Relaxed surfaces of Pt2Te3 (R-3m)

Miller indices refer to the conventional cell with roughly a = 4.0 Å, c = 52.5 Å. A slab's termination, or an adsorbate's site, needn't be the most stable one. Unless it was free, the lattice is the bulk crystal's, which may come from another functional.

A (0001) slab (4 Pt and 6 Te atoms), relaxed in RPBE:
10
Lattice="4.0211 0 0 -2.0106 3.4824 0 0 0 29.3009" pbc="T T F"
Te 0 0 6.763
Pt 0 2.322 8.178
Te 2.011 1.161 9.58
Te 0 0 12.65
Pt 0 2.322 13.898
Pt 2.011 1.161 15.403
Te 0 0 16.651
Te 0 2.322 19.721
Pt 2.011 1.161 21.123
Te 0 0 22.538

A (0001) slab with H added as an adsorbate (1 H, 12 Pt and 18 Te atoms), relaxed in RPBE with the first 15 atoms held:
31
Lattice="0 6.9648 0 -6.0317 3.4824 0 0 0 29.3009" pbc="T T F"
Te 0 0 5.513
Te -2.011 3.482 5.513
Te -4.021 6.965 5.513
Pt -4.021 2.322 6.928
Pt 0 2.322 6.928
Pt -2.011 5.804 6.928
Te -2.011 1.161 8.33
Te -4.021 4.643 8.33
Te 0 4.643 8.33
Te 0 0 11.4
Te -2.011 3.482 11.4
Te -4.021 6.965 11.4
Pt -4.021 2.322 12.648
Pt 0 2.322 12.648
Pt -2.011 5.804 12.648
Pt -2.006 1.165 14.163
Pt -4.021 4.648 14.164
Pt -0.005 4.647 14.163
Te -6.022 3.484 15.416
Te -2.02 3.484 15.416
Te -4.021 6.983 15.42
Te -4.021 9.188 18.3
Te -5.995 5.798 18.499
Te -2.047 5.798 18.499
Pt -2.013 1.2 19.847
Pt -4.021 4.529 19.833
Pt -6.03 8.165 19.847
H -4.021 5.748 20.995
Te -2 3.484 21.268
Te -0.011 6.966 21.268
Te -4.021 7.613 21.573

A (0001) slab with H added as an adsorbate (1 H, 12 Pt and 18 Te atoms), relaxed in RPBE with the first 15 atoms held:
31
Lattice="0 6.9648 0 -6.0317 3.4824 0 0 0 29.3009" pbc="T T F"
Te 0 0 5.513
Te -2.011 3.482 5.513
Te -4.021 6.965 5.513
Pt -4.021 2.322 6.928
Pt 0 2.322 6.928
Pt -2.011 5.804 6.928
Te -2.011 1.161 8.33
Te -4.021 4.643 8.33
Te 0 4.643 8.33
Te 0 0 11.4
Te -2.011 3.482 11.4
Te -4.021 6.965 11.4
Pt -4.021 2.322 12.648
Pt 0 2.322 12.648
Pt -2.011 5.804 12.648
Pt -2.014 1.164 14.163
Pt -4.023 4.642 14.168
Pt 0 4.638 14.163
Te -2.014 3.485 15.409
Te -4.021 6.96 15.409
Te -0.016 6.956 15.423
Te -1.839 5.903 18.381
Te -3.968 2.367 18.541
Te -5.966 5.827 18.541
Pt -3.898 4.714 19.81
Pt -1.983 1.161 19.931
Pt -6.017 8.15 19.931
Te -2.026 3.502 21.292
Te -4.012 6.942 21.292
Te -0.209 6.844 21.559
H -1.449 6.128 22.532

A (0001) slab (12 Pt and 18 Te atoms), relaxed in RPBE with the first 15 atoms held:
30
Lattice="0 6.9648 0 -6.0317 3.4824 0 0 0 29.3009" pbc="T T F"
Te 0 0 5.513
Te -2.011 3.482 5.513
Te -4.021 6.965 5.513
Pt -4.021 2.322 6.928
Pt 0 2.322 6.928
Pt -2.011 5.804 6.928
Te -2.011 1.161 8.33
Te -4.021 4.643 8.33
Te 0 4.643 8.33
Te 0 0 11.4
Te -2.011 3.482 11.4
Te -4.021 6.965 11.4
Pt -4.021 2.322 12.648
Pt 0 2.322 12.648
Pt -2.011 5.804 12.648
Pt -4.021 4.642 14.164
Pt 0 4.642 14.164
Pt -2.01 8.125 14.164
Te -2.011 3.481 15.412
Te -4.021 6.964 15.412
Te 0 6.964 15.412
Te 0 2.302 18.505
Te -2.011 5.784 18.505
Te -4.021 9.266 18.505
Pt -4.021 4.623 19.906
Pt 0 4.623 19.906
Pt -2.011 8.106 19.906
Te -2.011 3.463 21.321
Te -4.021 6.945 21.321
Te 0 6.945 21.321

A (0001) slab with S added as an adsorbate (12 Pt, 1 S and 18 Te atoms), relaxed in RPBE with the first 15 atoms held:
31
Lattice="0 6.9648 0 -6.0317 3.4824 0 0 0 29.3009" pbc="T T F"
Te 0 0 5.513
Te -2.011 3.482 5.513
Te -4.021 6.965 5.513
Pt -4.021 2.322 6.928
Pt 0 2.322 6.928
Pt -2.011 5.804 6.928
Te -2.011 1.161 8.33
Te -4.021 4.643 8.33
Te 0 4.643 8.33
Te 0 0 11.4
Te -2.011 3.482 11.4
Te -4.021 6.965 11.4
Pt -4.021 2.322 12.648
Pt 0 2.322 12.648
Pt -2.011 5.804 12.648
Pt -2.01 1.161 14.165
Pt -4.021 4.643 14.165
Pt 0 4.643 14.165
Te 0 0 15.41
Te -2.011 3.482 15.41
Te -4.021 6.965 15.417
Te -6.014 5.814 18.515
Te -2.028 5.814 18.515
Te -4.021 9.266 18.515
Pt -1.987 1.174 19.937
Pt -4.021 4.616 19.937
Pt -0.023 4.657 19.937
Te -4.021 6.965 21.283
Te 0 0 21.353
Te -2.011 3.482 21.353
S -4.021 6.965 23.564

A (0001) slab with S added as an adsorbate (12 Pt, 1 S and 18 Te atoms), relaxed in RPBE with the first 15 atoms held:
31
Lattice="0 6.9648 0 -6.0317 3.4824 0 0 0 29.3009" pbc="T T F"
Te 0 0 5.513
Te -2.011 3.482 5.513
Te -4.021 6.965 5.513
Pt -4.021 2.322 6.928
Pt 0 2.322 6.928
Pt -2.011 5.804 6.928
Te -2.011 1.161 8.33
Te -4.021 4.643 8.33
Te 0 4.643 8.33
Te 0 0 11.4
Te -2.011 3.482 11.4
Te -4.021 6.965 11.4
Pt -4.021 2.322 12.648
Pt 0 2.322 12.648
Pt -2.011 5.804 12.648
Pt -2.015 1.169 14.165
Pt -4.031 4.643 14.165
Pt -6.024 8.121 14.153
Te -2.014 3.512 15.42
Te -4.018 6.963 15.409
Te -0.027 6.953 15.42
Te -1.801 5.683 18.223
Te -3.845 2.28 18.512
Te -5.908 5.672 18.512
Pt -3.813 4.64 19.829
Pt -1.903 7.947 19.829
Pt -5.922 8.062 19.797
Te -3.925 6.909 21.243
Te -1.881 3.625 21.378
Te -0.058 6.781 21.378
S -1.491 5.504 23.053

A (0001) slab with S added as an adsorbate (12 Pt, 1 S and 18 Te atoms), relaxed in RPBE with the first 15 atoms held:
31
Lattice="0 6.9648 0 -6.0317 3.4824 0 0 0 29.3009" pbc="T T F"
Te 0 0 5.513
Te -2.011 3.482 5.513
Te -4.021 6.965 5.513
Pt -4.021 2.322 6.928
Pt 0 2.322 6.928
Pt -2.011 5.804 6.928
Te -2.011 1.161 8.33
Te -4.021 4.643 8.33
Te 0 4.643 8.33
Te 0 0 11.4
Te -2.011 3.482 11.4
Te -4.021 6.965 11.4
Pt -4.021 2.322 12.648
Pt 0 2.322 12.648
Pt -2.011 5.804 12.648
Pt -2 1.155 14.153
Pt -0.011 4.637 14.153
Pt -4.021 4.656 14.153
Te -6.008 3.469 15.411
Te -2.034 3.469 15.411
Te -4.021 6.992 15.411
Te -4.021 2.322 18.167
Te 0 2.322 18.503
Te -2.011 5.804 18.503
Pt -2.07 1.195 19.795
Pt -4.021 4.574 19.795
Pt -5.972 8.16 19.795
Te -5.905 3.409 21.318
Te -2.137 3.409 21.318
Te -4.021 7.111 21.318
S -4.021 2.322 22.945
